Relaxed structures: Fm-3m ZrC(100) on P-3m1 Ta2C(10-10)

11 cells of ZrC(100) on 8 of Ta2C(10-10), with [01-2] along [1-21-6]; the film is strained by +3.7% and −3.0% in the plane and +0.1% along its normal. The learned potential PET-MAD placed the film on the substrate, for up to three pairs of terminations. DFT then relaxed up to 6 Å on each side of the interface, with the rest of the substrate held and the rest of the film rigid, and the same atoms of each slab alone.

The interface (95 C, 80 Ta and 55 Zr atoms), relaxed in r2SCAN+rVV10:
230
Lattice="3.1026 9.8703 0 -12.4105 0 0 0 0 38.4" pbc="T T F"
C -10.861 4.803 7.339
C -7.758 4.803 7.339
C -4.655 4.803 7.339
C -1.553 4.803 7.339
C -7.758 9.738 7.339
C -4.655 9.738 7.339
C -1.553 9.738 7.339
C 1.55 9.738 7.339
Ta -9.31 3.725 8.053
Ta -6.207 3.725 8.053
Ta -3.105 3.725 8.053
Ta -0.002 3.725 8.053
Ta -9.31 8.661 8.053
Ta -6.207 8.661 8.053
Ta -3.105 8.661 8.053
Ta -0.002 8.661 8.053
Ta -10.861 1.2 8.902
Ta -7.759 1.2 8.902
Ta -4.656 1.2 8.902
Ta -1.554 1.2 8.902
Ta -7.759 6.135 8.902
Ta -4.656 6.135 8.902
Ta -1.553 6.135 8.902
Ta 1.549 6.135 8.902
C -9.309 4.919 9.837
C -6.207 4.919 9.837
C -3.104 4.919 9.837
C -0.001 4.919 9.837
C -9.309 9.854 9.837
C -6.207 9.854 9.837
C -3.104 9.854 9.837
C -0.001 9.854 9.837
Ta -10.861 3.669 10.787
Ta -7.759 3.669 10.787
Ta -4.656 3.669 10.787
Ta -1.554 3.669 10.787
Ta -7.759 8.604 10.787
Ta -4.656 8.604 10.787
Ta -1.554 8.604 10.787
Ta 1.549 8.604 10.787
Ta -9.309 1.255 11.632
Ta -6.206 1.255 11.632
Ta -3.104 1.255 11.632
Ta -0.001 1.255 11.632
Ta -9.309 6.19 11.632
Ta -6.206 6.19 11.632
Ta -3.104 6.19 11.632
Ta -0.001 6.19 11.632
C -10.859 0 12.536
C -7.757 0 12.536
C -4.654 0 12.536
C -1.551 0 12.536
C -7.757 4.935 12.536
C -4.654 4.935 12.536
C -1.551 4.935 12.536
C 1.551 4.935 12.536
Ta -9.308 3.683 13.431
Ta -6.205 3.683 13.431
Ta -3.103 3.683 13.431
Ta 0 3.683 13.431
Ta -9.308 8.618 13.431
Ta -6.205 8.618 13.431
Ta -3.103 8.618 13.431
Ta 0 8.618 13.431
Ta -10.859 1.252 14.327
Ta -7.757 1.252 14.327
Ta -4.654 1.252 14.327
Ta -1.551 1.252 14.327
Ta -7.757 6.187 14.327
Ta -4.654 6.187 14.327
Ta -1.551 6.187 14.327
Ta 1.551 6.187 14.327
C -3.096 0.002 15.243
C -0.027 0 15.228
C -9.297 4.912 15.21
C -6.194 4.919 15.228
C -3.104 4.933 15.236
C -0.012 4.932 15.223
C -6.21 9.865 15.186
C -3.07 9.853 15.194
Ta -10.87 3.696 16.128
Ta -7.783 8.617 16.087
Ta -4.627 8.641 16.082
Ta -7.732 3.673 16.177
Ta -4.631 3.711 16.222
Ta -1.562 3.699 16.2
Ta -1.52 8.639 16.209
Ta 1.529 8.632 16.212
Ta -9.327 1.283 16.933
Ta -6.173 1.315 16.91
Ta -3.073 1.269 17.033
Ta 0.031 1.283 17.019
Ta -9.33 6.178 16.977
Ta -6.209 6.226 16.962
Ta -3.108 6.24 17.004
Ta -0.015 6.192 16.983
C -7.75 0.046 17.782
C -7.783 9.864 17.831
C -4.604 0.026 17.925
C -10.86 4.923 17.868
C -7.784 4.941 17.897
C -1.525 5.003 17.94
C -1.547 0.04 17.974
C -4.631 5.104 17.99
Ta -6.214 8.646 18.623
Ta -9.336 8.652 18.843
Ta -9.377 3.67 18.886
Ta 0.046 3.785 18.897
Ta -3.114 8.866 18.858
Ta -3.101 3.883 18.997
Ta -6.125 4.04 19.049
Ta -7.713 1.487 19.355
Ta -4.785 1.538 19.44
Ta 0.031 8.877 19.392
Ta -7.844 6.278 19.503
Ta 1.599 6.34 19.491
Ta -1.343 1.499 19.624
Ta -1.708 6.386 19.616
Ta -10.608 0.966 19.7
Ta -4.805 6.714 19.663
C -6.259 0.581 20.739
C -4.362 3.268 20.72
C -8.982 2.525 20.907
C -6.629 5.239 20.964
C -9.395 7.113 21.038
C 0.874 4.503 21.554
Zr -6.428 2.916 21.722
Zr -9.262 4.814 21.732
C -4.782 7.797 21.721
C 0 8.935 21.703
C -7.6 9.852 21.714
Zr -8.361 0.185 21.802
C -1.146 1.688 21.777
Zr -1.382 3.997 21.757
Zr -4.194 5.406 21.831
C -1.906 6.203 21.777
Zr -7.13 7.618 21.811
Zr -2.421 8.414 21.791
Zr 2.425 9.309 21.791
Zr -3.361 1.267 21.853
Zr -11.248 2.273 21.913
Zr 0.326 6.707 21.937
C -6.337 3.011 24.042
C -9.138 4.831 24.026
C -8.3 0.338 24.062
C -3.54 1.253 24.096
Zr -1.12 1.708 24.132
C -11.116 2.169 24.125
C -1.538 3.936 24.088
C -4.376 5.673 24.111
Zr -1.97 6.161 24.135
C 0.453 6.647 24.13
C -7.198 7.496 24.06
Zr -4.763 7.92 24.099
C -2.407 8.433 24.08
Zr 0.004 8.89 24.127
C 2.424 9.301 24.078
Zr -7.624 9.778 24.125
Zr -5.927 0.787 24.241
Zr -8.724 2.576 24.202
Zr 0.867 4.402 24.169
Zr -6.756 5.253 24.181
Zr -9.563 7.075 24.217
Zr -3.95 3.471 24.256
Zr -8.31 0.34 26.471
C -5.911 0.789 26.471
Zr -3.515 1.237 26.471
C -1.116 1.687 26.471
Zr -11.13 2.134 26.471
C -8.732 2.584 26.471
Zr -6.335 3.031 26.471
C -3.937 3.481 26.471
Zr -1.54 3.929 26.471
C 0.858 4.379 26.471
Zr -9.156 4.826 26.471
C -6.757 5.276 26.471
Zr -4.361 5.723 26.471
C -1.962 6.173 26.471
Zr 0.434 6.621 26.471
C -9.578 7.071 26.471
Zr -7.182 7.518 26.471
C -4.783 7.968 26.471
Zr -2.387 8.415 26.471
C 0.012 8.865 26.471
Zr 2.408 9.313 26.471
C -7.604 9.762 26.471
C -8.315 0.34 28.83
Zr -5.912 0.79 28.792
C -3.52 1.238 28.83
Zr -1.117 1.687 28.792
C -11.135 2.135 28.83
Zr -8.733 2.585 28.792
C -6.34 3.032 28.83
Zr -3.938 3.482 28.792
C -1.545 3.93 28.83
Zr 0.857 4.379 28.792
C -9.161 4.827 28.83
Zr -6.758 5.276 28.792
C -4.366 5.724 28.83
Zr -1.964 6.174 28.792
C 0.429 6.622 28.83
Zr -9.579 7.071 28.792
C -7.186 7.519 28.83
Zr -4.784 7.968 28.792
C -2.392 8.416 28.83
Zr 0.011 8.866 28.792
C 2.403 9.313 28.83
Zr -7.605 9.763 28.792
Zr -8.315 0.34 31.084
Zr -3.52 1.237 31.084
Zr -11.136 2.135 31.084
Zr -6.341 3.032 31.084
Zr -1.546 3.929 31.084
Zr -9.161 4.826 31.084
Zr -4.366 5.724 31.084
Zr 0.429 6.621 31.084
Zr -7.187 7.518 31.084
Zr -2.392 8.416 31.084
Zr 2.403 9.313 31.084
C -5.911 0.79 31.156
C -1.116 1.687 31.156
C -8.732 2.584 31.156
C -3.937 3.481 31.156
C 0.858 4.379 31.156
C -6.757 5.276 31.156
C -1.962 6.173 31.156
C -9.578 7.071 31.156
C -4.783 7.968 31.156
C 0.012 8.865 31.156
C -7.604 9.763 31.156

The strained slab of Fm-3m ZrC(100) alone (55 C and 55 Zr atoms), relaxed in r2SCAN+rVV10:
110
Lattice="3.1026 9.8703 0 -12.4105 0 0 0 0 22.4" pbc="T T F"
C -6.105 0.671 6.523
C -1.31 1.569 6.523
C -8.925 2.466 6.523
C -4.131 3.363 6.523
C 0.664 4.261 6.523
C -6.951 5.158 6.523
C -2.156 6.055 6.523
C -9.772 6.952 6.523
C -4.977 7.85 6.523
C -0.182 8.747 6.523
C -7.797 9.644 6.523
Zr -8.505 0.223 6.58
Zr -3.71 1.12 6.58
Zr -11.326 2.018 6.58
Zr -6.531 2.915 6.58
Zr -1.736 3.812 6.58
Zr -9.351 4.709 6.58
Zr -4.557 5.607 6.58
Zr 0.238 6.504 6.58
Zr -7.377 7.401 6.58
Zr -2.582 8.299 6.58
Zr 2.213 9.196 6.58
C -8.504 0.223 8.827
C -3.709 1.12 8.827
C -11.325 2.017 8.827
C -6.53 2.915 8.827
C -1.735 3.812 8.827
C -9.35 4.709 8.827
C -4.555 5.607 8.827
C 0.24 6.504 8.827
C -7.376 7.401 8.827
C -2.581 8.299 8.827
C 2.214 9.196 8.827
Zr -6.107 0.671 8.867
Zr -1.312 1.569 8.867
Zr -8.927 2.466 8.867
Zr -4.132 3.363 8.867
Zr 0.663 4.261 8.867
Zr -6.953 5.158 8.867
Zr -2.158 6.055 8.867
Zr -9.773 6.953 8.867
Zr -4.978 7.85 8.867
Zr -0.183 8.747 8.867
Zr -7.799 9.645 8.867
Zr -8.504 0.222 11.201
C -6.106 0.672 11.201
Zr -3.709 1.12 11.201
C -1.311 1.57 11.201
Zr -11.325 2.017 11.201
C -8.926 2.467 11.201
Zr -6.53 2.914 11.201
C -4.131 3.364 11.201
Zr -1.735 3.812 11.201
C 0.664 4.262 11.201
Zr -9.35 4.709 11.201
C -6.952 5.159 11.201
Zr -4.555 5.606 11.201
C -2.157 6.056 11.201
Zr 0.24 6.504 11.201
C -9.772 6.953 11.201
Zr -7.376 7.401 11.201
C -4.977 7.851 11.201
Zr -2.581 8.298 11.201
C -0.182 8.748 11.201
Zr 2.214 9.195 11.201
C -7.798 9.645 11.201
Zr -6.107 0.673 13.522
Zr -1.312 1.57 13.522
Zr -8.927 2.467 13.522
Zr -4.132 3.365 13.522
Zr 0.663 4.262 13.522
Zr -6.953 5.159 13.522
Zr -2.158 6.057 13.522
Zr -9.773 6.954 13.522
Zr -4.978 7.851 13.522
Zr -0.184 8.749 13.522
Zr -7.799 9.646 13.522
C -8.509 0.223 13.56
C -3.714 1.121 13.56
C -11.33 2.018 13.56
C -6.535 2.915 13.56
C -1.74 3.812 13.56
C -9.355 4.71 13.56
C -4.56 5.607 13.56
C 0.235 6.504 13.56
C -7.381 7.402 13.56
C -2.586 8.299 13.56
C 2.209 9.196 13.56
Zr -8.509 0.223 15.814
Zr -3.715 1.12 15.814
Zr -11.33 2.017 15.814
Zr -6.535 2.915 15.814
Zr -1.74 3.812 15.814
Zr -9.356 4.709 15.814
Zr -4.561 5.607 15.814
Zr 0.234 6.504 15.814
Zr -7.381 7.401 15.814
Zr -2.586 8.299 15.814
Zr 2.209 9.196 15.814
C -6.106 0.672 15.886
C -1.311 1.57 15.886
C -8.926 2.467 15.886
C -4.131 3.364 15.886
C 0.664 4.262 15.886
C -6.952 5.159 15.886
C -2.157 6.056 15.886
C -9.772 6.954 15.886
C -4.977 7.851 15.886
C -0.182 8.748 15.886
C -7.798 9.646 15.886

The interface (95 C, 80 Ta and 55 Zr atoms), relaxed in r2SCAN+rVV10:
230
Lattice="3.1026 9.8703 0 -12.4105 0 0 0 0 38.4" pbc="T T F"
Ta -9.311 3.715 7.53
Ta -6.208 3.715 7.53
Ta -3.106 3.715 7.53
Ta -0.003 3.715 7.53
Ta -9.311 8.65 7.53
Ta -6.208 8.65 7.53
Ta -3.106 8.65 7.53
Ta -0.003 8.65 7.53
Ta -10.859 1.321 8.349
Ta -7.757 1.321 8.349
Ta -4.654 1.321 8.349
Ta -1.551 1.321 8.349
Ta -7.757 6.256 8.349
Ta -4.654 6.256 8.349
Ta -1.551 6.256 8.349
Ta 1.551 6.256 8.349
C -9.309 0.042 9.224
C -6.206 0.042 9.224
C -3.103 0.042 9.224
C -0.001 0.042 9.224
C -9.309 4.978 9.224
C -6.206 4.978 9.224
C -3.103 4.978 9.224
C -0.001 4.978 9.224
Ta -10.859 3.701 10.089
Ta -7.756 3.701 10.089
Ta -4.654 3.701 10.089
Ta -1.551 3.701 10.089
Ta -7.756 8.636 10.089
Ta -4.654 8.636 10.089
Ta -1.551 8.636 10.089
Ta 1.552 8.636 10.089
Ta -9.306 1.25 11.035
Ta -6.204 1.25 11.035
Ta -3.101 1.25 11.035
Ta 0.001 1.25 11.035
Ta -9.306 6.185 11.035
Ta -6.204 6.185 11.035
Ta -3.101 6.185 11.035
Ta 0.001 6.185 11.035
C -10.858 0.003 11.902
C -7.755 0.003 11.902
C -4.652 0.003 11.902
C -1.55 0.003 11.902
C -7.755 4.938 11.902
C -4.652 4.938 11.902
C -1.55 4.938 11.902
C 1.553 4.938 11.902
Ta -9.308 3.683 12.804
Ta -6.205 3.683 12.804
Ta -3.103 3.683 12.804
Ta 0 3.683 12.804
Ta -9.308 8.618 12.804
Ta -6.205 8.618 12.804
Ta -3.103 8.618 12.804
Ta 0 8.618 12.804
Ta -10.859 1.252 13.699
Ta -7.757 1.252 13.699
Ta -4.654 1.252 13.699
Ta -1.551 1.252 13.699
Ta -7.757 6.187 13.699
Ta -4.654 6.187 13.699
Ta -1.551 6.187 13.699
Ta 1.551 6.187 13.699
C -9.308 0 14.595
C -6.205 0 14.595
C -3.103 0 14.595
C 0 0 14.595
C -9.308 4.935 14.595
C -6.205 4.935 14.595
C -3.103 4.935 14.595
C 0 4.935 14.595
Ta -10.845 3.696 15.511
Ta -7.765 3.701 15.542
Ta -4.673 3.699 15.506
Ta -1.55 3.685 15.477
Ta -7.734 8.632 15.51
Ta -1.571 8.633 15.499
Ta 1.563 8.613 15.473
Ta -4.653 8.635 15.552
Ta -3.1 1.282 16.32
Ta 0.021 1.268 16.34
Ta -3.122 6.21 16.347
Ta 0.004 6.196 16.344
Ta -9.265 1.264 16.431
Ta -6.235 1.251 16.422
Ta -9.303 6.184 16.374
Ta -6.219 6.188 16.41
C -1.54 0.017 17.212
C -1.557 4.937 17.231
C -10.82 0.011 17.285
C -4.663 0.01 17.265
C -10.852 4.935 17.289
C -7.776 4.929 17.349
C -4.689 4.954 17.299
C -7.742 0.026 17.421
Ta -9.28 8.678 18.148
Ta -0.018 8.658 18.141
Ta -3.127 3.719 18.163
Ta 0.004 3.738 18.205
Ta -6.243 3.719 18.315
Ta -6.191 8.67 18.322
Ta -3.071 8.685 18.339
Ta -9.337 3.77 18.352
Ta -4.565 1.323 18.949
Ta -1.513 1.309 18.941
Ta 1.511 6.314 18.917
Ta -10.921 1.342 18.977
Ta -1.55 6.174 18.952
Ta -7.785 6.245 19.067
Ta -4.612 6.291 19.091
Ta -7.76 1.323 19.335
C -3.015 0.134 19.581
C -3.117 5.078 19.587
C 3.068 9.816 19.825
C -0.131 4.939 20.021
C -6.168 4.939 20.149
C -9.412 5.342 20.089
C -6.346 9.807 20.103
C -5.872 0.135 20.173
C -0.122 0.913 20.826
C -0.983 5.357 21.186
C -6.696 8.928 21.223
C -8.726 6.131 21.254
C -3.199 2.53 21.416
Zr -0.509 3.072 21.414
Zr -8.251 3.891 21.463
C -5.901 4.436 21.51
C -4.052 7.023 21.536
Zr -9.226 8.302 21.488
C -2.062 9.769 21.475
Zr -2.758 0.338 21.648
C -7.857 1.692 21.584
Zr -5.536 2.169 21.608
Zr -3.51 4.784 21.637
Zr -1.487 7.583 21.58
C 0.952 7.904 21.555
Zr -4.398 9.236 21.579
C -10.674 3.395 21.695
Zr 1.333 5.686 21.714
Zr -6.287 6.681 21.671
Zr -10.13 1.335 21.76
C -0.686 3.017 23.832
C -1.521 7.509 23.822
C -9.12 8.423 23.826
C -2.626 0.346 23.905
C -10.27 1.223 23.948
Zr -7.836 1.686 23.912
C -5.493 2.144 23.87
Zr -3.031 2.584 23.911
Zr -10.678 3.493 23.95
C -8.268 3.938 23.885
Zr -5.926 4.388 23.898
C -3.442 4.825 23.903
Zr -1.092 5.261 23.922
C 1.313 5.716 23.938
Zr -8.694 6.155 23.938
C -6.346 6.637 23.906
Zr -3.907 7.065 23.899
Zr 0.892 7.976 23.912
C -4.344 9.295 23.902
Zr -1.987 9.766 23.898
Zr -0.248 0.786 23.992
Zr -6.762 8.875 23.958
Zr -2.646 0.338 26.249
C -0.247 0.787 26.249
Zr -10.261 1.235 26.249
C -7.863 1.685 26.249
Zr -5.467 2.132 26.249
C -3.068 2.582 26.249
Zr -0.672 3.03 26.249
C -10.683 3.479 26.249
Zr -8.287 3.927 26.249
C -5.888 4.377 26.249
Zr -3.492 4.824 26.249
C -1.094 5.274 26.249
Zr 1.303 5.721 26.249
C -8.709 6.171 26.249
Zr -6.313 6.619 26.249
C -3.914 7.069 26.249
Zr -1.518 7.516 26.249
C 0.881 7.966 26.249
Zr -9.133 8.413 26.249
C -6.735 8.863 26.249
Zr -4.338 9.311 26.249
C -1.94 9.761 26.249
C -2.651 0.338 28.608
Zr -0.248 0.788 28.57
C -10.266 1.236 28.608
Zr -7.864 1.685 28.57
C -5.472 2.133 28.608
Zr -3.069 2.583 28.57
C -0.677 3.03 28.608
Zr -10.684 3.48 28.57
C -8.292 3.928 28.608
Zr -5.89 4.377 28.57
C -3.497 4.825 28.608
Zr -1.095 5.275 28.57
C 1.298 5.722 28.608
Zr -8.71 6.172 28.57
C -6.318 6.619 28.608
Zr -3.915 7.069 28.57
C -1.523 7.517 28.608
Zr 0.88 7.966 28.57
C -9.138 8.414 28.608
Zr -6.736 8.864 28.57
C -4.343 9.311 28.608
Zr -1.941 9.761 28.57
Zr -2.651 0.338 30.862
C -0.247 0.788 30.934
Zr -10.267 1.235 30.862
C -7.863 1.685 30.934
Zr -5.472 2.132 30.862
C -3.068 2.582 30.934
Zr -0.677 3.03 30.862
C -10.683 3.48 30.934
Zr -8.292 3.927 30.862
C -5.888 4.377 30.934
Zr -3.498 4.824 30.862
C -1.094 5.274 30.934
Zr 1.298 5.722 30.862
C -8.709 6.171 30.934
Zr -6.318 6.619 30.862
C -3.914 7.069 30.934
Zr -1.523 7.516 30.862
C 0.881 7.966 30.934
Zr -9.139 8.414 30.862
C -6.735 8.863 30.934
Zr -4.344 9.311 30.862
C -1.94 9.761 30.934

The interface (95 C, 80 Ta and 55 Zr atoms), relaxed in r2SCAN+rVV10:
230
Lattice="3.1026 9.8703 0 -12.4105 0 0 0 0 38.4" pbc="T T F"
Ta -10.857 1.325 7.28
Ta -7.754 1.325 7.28
Ta -4.651 1.325 7.28
Ta -1.549 1.325 7.28
Ta -7.754 6.26 7.28
Ta -4.651 6.26 7.28
Ta -1.549 6.26 7.28
Ta 1.554 6.26 7.28
C -9.307 0.079 7.86
C -6.204 0.079 7.86
C -3.101 0.079 7.86
C 0.001 0.079 7.86
C -9.307 5.014 7.86
C -6.204 5.014 7.86
C -3.101 5.014 7.86
C 0.001 5.014 7.86
Ta -10.86 3.771 8.762
Ta -7.758 3.771 8.762
Ta -4.655 3.771 8.762
Ta -1.553 3.771 8.762
Ta -7.758 8.706 8.762
Ta -4.655 8.706 8.762
Ta -1.553 8.706 8.762
Ta 1.55 8.706 8.762
Ta -9.309 1.305 9.792
Ta -6.207 1.305 9.792
Ta -3.104 1.305 9.792
Ta -0.002 1.305 9.792
Ta -9.309 6.24 9.792
Ta -6.207 6.24 9.792
Ta -3.104 6.24 9.792
Ta -0.002 6.24 9.792
C -7.757 4.931 10.604
C -4.655 4.931 10.604
C -1.552 4.931 10.604
C 1.551 4.931 10.604
C -7.757 9.866 10.604
C -4.654 9.866 10.604
C -1.552 9.866 10.604
C 1.551 9.866 10.604
Ta -9.31 3.688 11.492
Ta -6.207 3.688 11.492
Ta -3.104 3.688 11.492
Ta -0.002 3.688 11.492
Ta -9.309 8.623 11.492
Ta -6.207 8.623 11.492
Ta -3.104 8.623 11.492
Ta -0.002 8.623 11.492
Ta -10.859 1.252 12.419
Ta -7.757 1.252 12.419
Ta -4.654 1.252 12.419
Ta -1.551 1.252 12.419
Ta -7.757 6.187 12.419
Ta -4.654 6.187 12.419
Ta -1.551 6.187 12.419
Ta 1.551 6.187 12.419
C -9.308 0 13.315
C -6.205 0 13.315
C -3.103 0 13.315
C 0 0 13.315
C -9.308 4.935 13.315
C -6.205 4.935 13.315
C -3.103 4.935 13.315
C 0 4.935 13.315
Ta -10.859 3.683 14.21
Ta -7.757 3.683 14.21
Ta -4.654 3.683 14.21
Ta -1.551 3.683 14.21
Ta -7.757 8.618 14.21
Ta -4.654 8.618 14.21
Ta -1.551 8.618 14.21
Ta 1.551 8.618 14.21
Ta -6.269 1.245 15.141
Ta -3.153 1.239 15.121
Ta -0.036 1.243 15.149
Ta -9.245 6.17 15.141
Ta -3.068 6.168 15.128
Ta 0.045 6.185 15.131
Ta -9.353 1.231 15.163
Ta -6.161 6.177 15.154
C -10.795 4.919 16.012
C -7.7 4.929 16.048
C -4.613 4.897 16.031
C -1.493 4.944 16.018
C -7.808 9.855 16.049
C -1.62 9.862 16
C 1.501 9.863 16.011
C -4.718 9.857 16.054
Ta -3.021 3.61 16.817
Ta -3.177 8.544 16.835
Ta -9.227 3.623 16.89
Ta -6.174 3.616 16.896
Ta 0.065 3.644 16.867
Ta -6.278 8.548 16.898
Ta -9.367 8.56 16.863
Ta -0.067 8.575 16.854
Ta -4.819 1.162 17.835
Ta -1.683 1.168 17.842
Ta 1.703 6.09 17.823
Ta -10.988 1.162 17.924
Ta -4.51 6.012 17.879
Ta -7.603 6.132 17.931
Ta -1.475 6.133 17.871
Ta -7.892 1.129 17.962
C -2.939 4.787 18.683
C 0.139 5.012 18.731
C -3.242 9.733 18.654
C 2.873 9.798 18.73
C -3.284 0.069 18.756
C -5.991 4.847 18.824
C -9.209 4.92 18.77
C -6.296 9.781 18.882
Ta 1.206 8.528 19.349
Ta -10.789 3.627 19.436
Ta -1.288 3.659 19.384
Ta -4.384 3.421 19.492
Ta -4.739 8.359 19.485
Ta -1.675 8.618 19.468
Ta -7.622 3.848 19.613
Ta -7.982 8.698 19.56
C 0.328 3.641 21.322
C -0.35 8.183 21.258
C -5.167 7.328 21.517
C -9.158 1.964 21.645
C -4.401 2.796 21.593
Zr -0.057 5.913 21.642
C -6.345 0.011 21.697
Zr -11.696 1.424 21.724
C -7.307 4.513 21.697
C -8.08 9.037 21.667
Zr -3.91 0.556 21.753
C -1.572 0.984 21.803
Zr -6.773 2.232 21.846
Zr -4.882 5.089 21.802
C -2.396 5.44 21.82
C -10.024 6.395 21.812
Zr -7.701 6.735 21.803
Zr -5.742 9.608 21.811
Zr -2.088 3.209 21.945
Zr -2.906 7.65 21.887
Zr -9.612 4.157 21.955
Zr 2.008 8.604 21.963
C -3.988 0.515 24.033
C -11.601 1.441 24.022
C -4.859 5.019 24.047
C -0.039 5.912 24.008
Zr -6.368 0.069 24.117
Zr -1.59 0.977 24.145
Zr -9.221 1.877 24.135
C -6.799 2.308 24.072
Zr -4.429 2.775 24.124
C -2.019 3.222 24.118
C -9.658 4.107 24.12
Zr -7.204 4.56 24.123
Zr -2.417 5.469 24.125
Zr -10.077 6.36 24.146
C -7.633 6.813 24.056
Zr -5.277 7.273 24.119
C -2.849 7.706 24.095
C 1.92 8.598 24.129
Zr -8.043 9.055 24.127
C -5.697 9.506 24.064
Zr 0.378 3.667 24.16
Zr -0.457 8.153 24.162
C -6.385 0.08 26.451
Zr -3.989 0.528 26.452
C -1.59 0.978 26.451
Zr -11.604 1.425 26.452
C -9.206 1.875 26.451
Zr -6.809 2.322 26.452
C -4.411 2.772 26.451
Zr -2.014 3.22 26.452
C 0.384 3.67 26.451
Zr -9.63 4.117 26.452
C -7.231 4.567 26.451
Zr -4.835 5.014 26.452
C -2.436 5.464 26.451
Zr -0.04 5.912 26.452
C -10.052 6.361 26.451
Zr -7.656 6.809 26.452
C -5.257 7.259 26.451
Zr -2.861 7.706 26.452
C -0.462 8.156 26.451
Zr 1.934 8.603 26.452
C -8.078 9.053 26.451
Zr -5.681 9.501 26.452
Zr -6.386 0.081 28.773
C -3.994 0.528 28.811
Zr -1.591 0.978 28.773
C -11.609 1.426 28.811
Zr -9.207 1.875 28.773
C -6.814 2.323 28.811
Zr -4.412 2.773 28.773
C -2.019 3.22 28.811
Zr 0.383 3.67 28.773
C -9.635 4.118 28.811
Zr -7.232 4.567 28.773
C -4.84 5.015 28.811
Zr -2.438 5.465 28.773
C -0.045 5.912 28.811
Zr -10.053 6.362 28.773
C -7.661 6.81 28.811
Zr -5.258 7.259 28.773
C -2.866 7.707 28.811
Zr -0.463 8.157 28.773
C 1.929 8.604 28.811
Zr -8.079 9.054 28.773
C -5.686 9.502 28.811
C -6.385 0.081 31.137
Zr -3.994 0.528 31.064
C -1.59 0.978 31.137
Zr -11.61 1.425 31.064
C -9.206 1.875 31.137
Zr -6.815 2.323 31.064
C -4.411 2.772 31.137
Zr -2.02 3.22 31.064
C 0.384 3.67 31.137
Zr -9.635 4.117 31.064
C -7.231 4.567 31.137
Zr -4.84 5.014 31.064
C -2.436 5.464 31.137
Zr -0.045 5.912 31.064
C -10.052 6.362 31.137
Zr -7.661 6.809 31.064
C -5.257 7.259 31.137
Zr -2.866 7.706 31.064
C -0.462 8.156 31.137
Zr 1.929 8.604 31.064
C -8.078 9.053 31.137
Zr -5.686 9.501 31.064
